Relaxed surfaces of ScRhW3O12 (R-3)

Miller indices refer to the conventional cell with roughly a = 9.3 Å, c = 24.7 Å. A slab's termination, or an adsorbate's site, needn't be the most stable one. Unless it was free, the lattice is the bulk crystal's, which may come from another functional.

A (01-12) slab (48 O, 4 Rh, 4 Sc and 12 W atoms), relaxed in r2SCAN:
68
Lattice="9.4099 0 0 0 9.7988 0 0 0 28.5623" pbc="T T F"
O 1.499 6.777 7.667
O 4.116 0.767 7.851
O 1.607 1.439 9.062
O 1.118 4.322 9.135
W 1.533 6.084 9.226
W 3.293 0.884 9.34
Sc 0.127 2.658 9.698
O 5.963 6.081 9.686
O 8.29 1.009 9.805
O 7.826 3.882 9.827
O 6.153 8.887 9.833
O 3.177 6.258 9.931
Rh 4.653 7.566 9.883
O 0.309 6.984 10.213
O 3.315 9.041 10.177
O 4.131 2.07 10.383
W 6.822 4.98 10.792
W 7.296 9.779 10.862
O 0.552 2.724 11.657
O 5.684 4.039 11.768
O 4.667 7.604 11.793
O 8.292 8.687 11.843
O 7.829 5.903 11.931
O 6.366 1.026 11.953
Rh 0.006 7.072 12.169
Sc 4.729 2.3 12.357
O 1.139 5.443 12.442
O 1.666 8.17 12.413
O 3.607 0.544 12.694
W 3.367 8.583 12.676
W 1.3 3.742 12.929
O 3.024 3.343 13.03
O 8.977 7.135 14.133
O 5.625 2.475 14.253
O 3.785 8.086 14.31
O 0.433 3.426 14.429
O 6.386 7.218 15.532
W 8.109 6.819 15.633
O 5.803 0.218 15.868
W 6.043 1.978 15.886
O 7.744 2.391 16.15
O 8.271 5.118 16.12
Sc 4.681 8.261 16.206
Rh 9.403 3.489 16.393
O 1.581 4.658 16.631
O 3.044 9.535 16.61
O 1.118 1.874 16.72
O 4.743 2.957 16.769
O 3.726 6.522 16.795
O 8.857 7.838 16.906
W 2.114 0.782 17.7
W 2.587 5.581 17.771
O 5.279 8.491 18.179
O 9.101 3.578 18.349
O 6.095 1.52 18.385
O 6.233 4.303 18.631
O 3.257 1.674 18.729
Rh 4.757 2.995 18.68
O 1.584 6.679 18.735
O 1.12 9.552 18.757
O 3.447 4.48 18.876
Sc 9.283 7.903 18.864
W 6.117 9.677 19.222
W 7.877 4.478 19.336
O 8.292 6.239 19.427
O 7.803 9.123 19.5
O 5.293 9.794 20.711
O 7.911 3.784 20.896

A (2-1-13) slab (72 O, 6 Rh, 6 Sc and 18 W atoms), relaxed in r2SCAN:
102
Lattice="9.7988 0 0 4.5182 15.6596 0 0 0 27.7171" pbc="T T F"
O 7.901 12.333 7.689
O 4.694 7.011 8.121
O 1.814 6.11 8.243
O 3.813 1.612 8.316
O 5.21 12.397 8.653
O 12.754 10.639 8.938
O 6.54 5.034 8.978
W 6.993 12.309 9.133
Rh 13.207 12.682 9.077
O 9.409 4.644 9.246
O 13.52 14.645 9.209
W 5.605 6.495 9.463
W 10.586 5.964 9.592
O 8.911 1.838 9.692
Sc 7.758 3.59 9.697
O 9.689 7.527 9.818
W 4.359 2.008 9.883
O 6.134 2.333 9.852
O 6.757 7.827 9.909
O 10.023 10.327 9.979
O 7.312 10.754 9.965
O 7.482 13.726 10.104
Sc 8.352 8.973 10.254
W 11.652 10.906 10.316
W 9.368 0.274 10.379
O 3.481 3.518 10.374
O 11.779 12.759 10.376
O 1.315 0.318 10.741
O 4.536 6.092 10.86
O 4.066 0.626 11.005
O 1.736 5.57 11.075
O 7.719 4.14 11.649
Rh 7.284 14.952 11.65
Rh 3.378 4.821 11.839
O 12.299 10.146 11.773
O 12.994 15.649 11.888
O 8.412 8.876 12.248
O 5.892 13.648 12.364
O 8.723 13.96 12.614
O 5.024 4.07 12.705
O 2.285 3.451 12.849
W 6.728 3.831 13.102
O 2.506 0.518 13.204
O 10.768 12.007 13.198
O 3.3 6.156 13.342
O 9.781 1.861 13.58
O 6.919 2.126 13.576
W 1.742 2.03 13.743
O 3.936 11.976 13.675
Sc 12.207 10.564 13.828
W 9.949 13.48 13.787
Sc 8.153 0.525 13.889
W 5.13 13.269 13.93
W 8.819 9.059 13.974
O 11.144 14.772 14.042
O 3.642 8.962 14.141
O 10.579 9.228 14.137
O 7.261 4.933 14.375
O 8.055 10.571 14.514
O 4.311 14.742 14.519
W 3.833 7.257 14.615
O 8.276 7.638 14.868
O 5.537 7.019 15.013
O 6.357 12.788 15.103
O 9.187 13.101 15.353
O 2.149 2.213 15.47
O 11.885 11.1 15.83
O 8.061 0.943 15.944
Rh 7.183 6.268 15.878
O 2.843 6.948 16.069
Rh 7.796 11.797 16.067
O 8.826 5.519 16.642
O 6.495 10.463 16.712
O 6.025 4.997 16.857
O 9.246 10.771 16.976
O 7.08 7.571 17.343
W 10.992 10.815 17.338
O 13.099 13.989 17.341
W 8.708 0.183 17.401
Sc 2.209 2.115 17.463
O 7.598 13.022 17.613
O 0.538 0.762 17.738
O 3.25 0.335 17.752
O 3.804 3.262 17.808
W 6.202 9.08 17.834
O 10.671 3.562 17.899
O 4.427 8.756 17.865
Sc 2.804 7.499 18.021
O 11.449 9.251 18.025
W 9.774 5.125 18.125
W 4.957 4.594 18.254
O 10.951 6.445 18.471
O 11.358 12.103 18.508
Rh 11.671 14.067 18.64
W 8.086 14.439 18.584
O 4.021 6.054 18.739
O 7.606 0.45 18.779
O 9.869 14.352 19.064
O 6.749 9.476 19.401
O 8.747 4.979 19.474
O 5.868 4.078 19.596
O 7.178 14.415 20.028

A (2-1-13) slab (72 O, 6 Rh, 6 Sc and 18 W atoms), relaxed in r2SCAN:
102
Lattice="9.7988 0 0 4.5182 15.6596 0 0 0 27.7171" pbc="T T F"
O 7.946 12.338 7.692
O 4.707 6.996 8.112
O 3.798 1.61 8.317
O 1.822 6.105 8.27
O 5.251 12.401 8.637
O 12.821 10.592 8.946
O 6.555 5.038 9
W 7.023 12.315 9.126
Rh 13.239 12.638 9.092
O 9.427 4.6 9.242
O 13.524 14.608 9.237
W 5.603 6.492 9.467
W 10.581 5.935 9.606
O 8.889 1.806 9.686
Sc 7.762 3.57 9.698
O 6.117 2.341 9.848
O 9.657 7.479 9.832
W 4.345 2.01 9.882
O 6.741 7.833 9.92
O 10.04 10.264 9.879
O 7.334 10.759 9.964
O 7.504 13.736 10.103
Sc 8.355 8.97 10.238
W 11.653 10.864 10.268
O 11.738 12.712 10.326
W 9.362 0.251 10.388
O 3.456 3.514 10.375
O 1.311 0.311 10.747
O 4.515 6.087 10.854
O 4.059 0.63 11.011
O 1.723 5.554 11.101
Rh 7.286 14.951 11.648
O 7.737 4.116 11.652
Rh 3.376 4.815 11.843
O 12.243 10.137 11.768
O 12.987 15.636 11.899
O 8.435 8.901 12.235
O 5.909 13.635 12.353
O 8.727 13.967 12.616
O 5.034 4.059 12.683
O 2.303 3.445 12.868
W 6.734 3.825 13.101
O 2.504 0.508 13.209
O 10.766 12.021 13.224
O 3.305 6.147 13.35
O 9.783 1.86 13.565
O 6.921 2.127 13.596
W 1.742 2.021 13.749
O 3.945 11.962 13.651
Sc 12.201 10.569 13.815
W 9.944 13.493 13.802
Sc 8.158 0.52 13.902
W 5.136 13.256 13.915
W 8.819 9.068 13.968
O 3.64 8.962 14.122
O 11.135 14.787 14.066
O 10.577 9.229 14.152
O 7.256 4.942 14.367
O 8.057 10.581 14.509
O 4.313 14.727 14.493
W 3.827 7.264 14.616
O 8.258 7.644 14.849
O 5.527 7.029 15.034
O 6.352 12.781 15.101
O 9.171 13.113 15.364
O 2.126 2.188 15.482
O 11.891 11.112 15.818
O 8.117 0.951 15.949
Rh 7.185 6.274 15.874
O 2.824 6.973 16.065
Rh 7.793 11.798 16.069
O 8.838 5.535 16.616
O 6.502 10.459 16.706
O 6.046 5.002 16.863
O 9.25 10.777 16.971
O 7.105 7.575 17.342
W 10.998 10.838 17.329
W 8.707 0.225 17.449
O 13.14 14.036 17.392
Sc 2.207 2.119 17.479
O 7.576 13.013 17.614
O 3.228 0.33 17.753
O 0.521 0.825 17.838
O 3.82 3.256 17.797
W 6.216 9.078 17.835
O 10.703 3.61 17.885
O 4.444 8.748 17.869
Sc 2.799 7.518 18.019
O 11.471 9.283 18.031
W 9.779 5.153 18.111
W 4.958 4.597 18.25
O 10.933 6.489 18.475
O 11.354 12.14 18.48
Rh 11.639 14.11 18.625
W 8.056 14.433 18.591
O 4.006 6.051 18.717
O 7.539 0.497 18.771
O 9.829 14.347 19.08
O 8.74 4.984 19.447
O 6.763 9.479 19.4
O 5.854 4.093 19.605
O 7.133 14.411 20.025

A (10-14) slab (72 O, 6 Rh, 6 Sc and 18 W atoms), relaxed in r2SCAN with the first 54 atoms held:
102
Lattice="9.4099 0 0 0 13.5853 0 0 0 31.6653" pbc="T T F"
O 1.702 1.596 11.688
W 3.441 1.521 12.039
W 6.073 8.419 11.999
O 1.063 9.221 12.211
O 8.336 2.467 12.342
O 3.107 11.309 12.423
O 6.328 4.543 12.54
O 3.539 5.177 13.015
O 5.778 12.035 12.968
W 2.073 10.17 13.312
W 7.336 3.416 13.461
O 3.631 1.55 13.805
O 5.871 8.409 13.758
O 3.082 9.042 14.234
O 6.303 2.277 14.351
O 1.074 11.118 14.432
O 8.347 4.364 14.563
W 5.969 12.064 14.735
W 3.337 5.166 14.775
O 1.602 5.112 15.123
O 7.707 11.989 15.086
O 5.162 10.657 15.446
O 5.244 13.519 15.437
Rh 4.705 1.845 15.454
O 4.18 3.764 15.467
O 4.076 6.627 15.463
Sc 4.705 8.594 15.512
O 0.525 2.754 16.199
Rh 0 4.673 16.211
O 8.87 6.584 16.228
O 8.953 9.446 16.22
Sc 0 11.509 16.153
O 0.629 13.476 16.202
O 3.103 1.406 16.542
O 6.407 8.114 16.579
W 1.368 1.351 16.89
W 8.146 8.039 16.931
O 5.768 2.153 17.103
O 3.631 8.985 17.233
O 7.812 4.241 17.315
O 1.623 11.061 17.432
O 1.074 4.968 17.86
O 8.244 11.694 17.907
W 6.778 3.102 18.204
W 2.632 9.933 18.353
O 1.166 1.341 18.65
O 8.336 8.068 18.697
O 7.787 1.974 19.125
O 1.598 8.794 19.242
O 5.778 4.05 19.324
O 3.642 10.882 19.454
W 1.264 4.997 19.626
W 8.042 11.684 19.667
O 3.002 4.922 19.978
O 2.157 11.28 7.292
O 1.194 5.73 8.005
O 8.045 11.894 8.155
W 2.093 11.18 8.994
O 1.462 9.514 9.432
O 3.766 11.487 9.611
O 0.937 12.385 9.638
W 1.282 5.51 9.688
W 8.139 12.251 9.813
O 8.473 0.516 10.098
O 0.379 3.958 10.091
O 3.039 5.299 10.13
O 6.407 12.253 10.318
O 0.614 6.963 10.487
Rh 0.019 8.937 10.628
Sc 0.005 2.053 10.712
O 8.664 10.751 10.755
O 4.159 0.078 11.344
O 4.271 2.935 11.338
Sc 4.581 5.041 11.344
O 5.294 6.944 11.307
O 5.307 9.853 11.309
Rh 4.76 11.763 11.286
O 7.797 8.325 11.639
O 6.318 11.778 20.027
Sc 0.124 1.477 20.322
O 0.434 3.583 20.327
O 0.546 6.44 20.321
Rh 9.355 8.34 20.379
O 8.808 10.25 20.356
O 8.82 13.159 20.359
O 5.451 9.352 20.911
Sc 4.7 4.465 20.953
Rh 4.686 11.166 21.037
O 4.091 13.14 21.179
O 7.708 7.85 21.347
O 1.666 1.219 21.535
O 4.326 2.559 21.574
O 5.642 6.001 21.567
W 5.976 7.852 21.852
W 3.423 1.008 21.977
O 3.768 7.718 22.028
O 0.939 8.616 22.054
O 3.243 10.589 22.233
W 2.612 8.924 22.671
O 6.07 8.21 23.51
O 3.511 0.788 23.66
O 2.548 8.823 24.373

A (11-26) slab (96 O, 8 Rh, 8 Sc and 24 W atoms), relaxed in r2SCAN with the first 62 atoms held:
136
Lattice="13.5853 0 0 -6.5177 14.9384 0 0 0 28.6906" pbc="T T F"
O 12.539 1.039 11.757
O -4.562 11.15 11.889
O 4.914 1.814 12.042
O 5.726 6.669 11.997
W 8.969 9.396 12.128
W 10.719 5.187 12.196
O 7.552 13.535 12.232
Sc 2.626 13 12.337
O 4.689 13.454 12.25
Rh -4.123 13.019 12.392
O 0.659 12.422 12.589
O -2.204 12.52 12.552
O -1.727 6.455 12.698
W 6.097 14.449 12.658
O -3.691 14.891 12.911
W 2.071 6.896 12.951
O 7.509 8.923 13.02
O -3.214 8.826 13.057
Rh -1.295 8.326 13.218
Sc 5.542 8.345 13.272
W 3.966 1.22 13.413
O 0.616 7.811 13.378
O 3.478 7.891 13.359
W -0.801 11.949 13.482
O 9.771 4.593 13.568
O 2.441 14.676 13.613
O -0.856 10.196 13.72
O 2.146 5.369 13.853
O 3.017 2.532 14.144
O 3.074 11.886 14.077
O -4.418 12.545 14.302
O 6.067 14.848 14.389
O 5.15 9.923 14.547
O 5.093 0.569 14.614
O 6.021 7.086 14.838
O 9.024 2.259 14.97
O -1.603 7.862 15.123
O -0.791 12.717 15.078
W 8.969 0.505 15.209
O 4.689 4.563 15.332
O 7.552 4.644 15.313
W 4.202 11.234 15.277
Sc 2.626 4.109 15.418
Rh 9.462 4.128 15.473
O 11.381 3.629 15.633
O 0.659 3.531 15.671
W 6.097 5.558 15.739
O 5.341 12.502 15.779
O 9.894 6 15.993
W -4.447 12.944 16.033
O 7.509 0.032 16.101
O 3.854 14.873 16.139
Rh 5.773 14.374 16.299
O -3.039 13.939 16.44
Sc -0.976 14.393 16.354
W -2.552 7.268 16.495
O -5.902 13.858 16.459
W -0.801 3.058 16.563
O 3.253 10.64 16.649
O 2.441 5.785 16.694
O 12.729 1.305 16.802
O -4.372 11.416 16.934
O 2.23 2.639 7.353
O -3.566 14.042 7.75
O 8.41 0.307 8.16
O -0.746 9.574 8.606
O 1.955 4.954 8.707
W 1.895 3.145 8.943
O 4.435 10.246 8.941
O -2.581 7.37 8.997
W -3.503 14.713 9.318
O 0.063 2.994 9.385
O 7.176 6.468 9.393
O 0.32 7.05 9.399
O 4.655 0.556 9.539
O 1.757 1.034 9.506
O 4.244 6.412 9.541
Rh 2.26 6.72 9.488
Sc 9.121 7.025 9.495
W -1.03 8.201 9.57
W 8.633 0.843 9.761
O 10.205 1.829 9.798
O 3.366 3.015 10.041
Rh 5.214 2.31 10.208
O 7.178 1.776 10.259
Sc 12.089 2.307 10.285
O 2.522 8.564 10.291
W 5.733 5.949 10.376
O 8.905 8.676 10.485
W 3.738 9.904 10.464
O -3.826 13.372 10.484
O 5.814 4.204 10.583
O 2.302 14.341 10.805
O 9.541 5.81 10.998
O 2.964 11.372 11.148
O 2.067 6.204 11.293
O -1.147 8.769 11.279
O 11.669 3.881 11.475
O 5.069 9.373 11.559
O 3.099 3.081 17.131
O -3.501 8.573 17.215
O 9.315 3.686 17.412
O 6.1 6.25 17.397
O 5.203 1.082 17.543
O -1.374 6.644 17.693
O -0.652 13.052 17.886
O 2.353 8.25 18.107
W 4.43 2.551 18.226
O -0.737 3.779 18.206
O 5.476 14.021 18.207
W 2.434 6.506 18.315
O 5.645 3.891 18.399
Sc -3.922 10.148 18.405
O 0.99 10.679 18.432
Rh 2.954 10.145 18.483
O 4.801 9.439 18.65
O -2.037 10.625 18.893
W -0.466 11.611 18.929
W 9.198 4.254 19.121
O 3.924 6.042 19.15
Sc -0.954 5.429 19.196
Rh 5.908 5.735 19.203
O 6.41 11.42 19.184
O 3.512 11.899 19.151
O 7.847 5.404 19.291
O 0.992 5.986 19.298
O 8.105 9.46 19.306
W 5.153 12.68 19.372
O 3.733 2.209 19.75
O 10.749 5.085 19.693
W 6.273 9.309 19.748
O 6.212 7.501 19.984
O 8.913 2.88 20.084
O -0.243 12.148 20.53
O 5.215 13.351 20.941
O 5.937 9.816 21.337
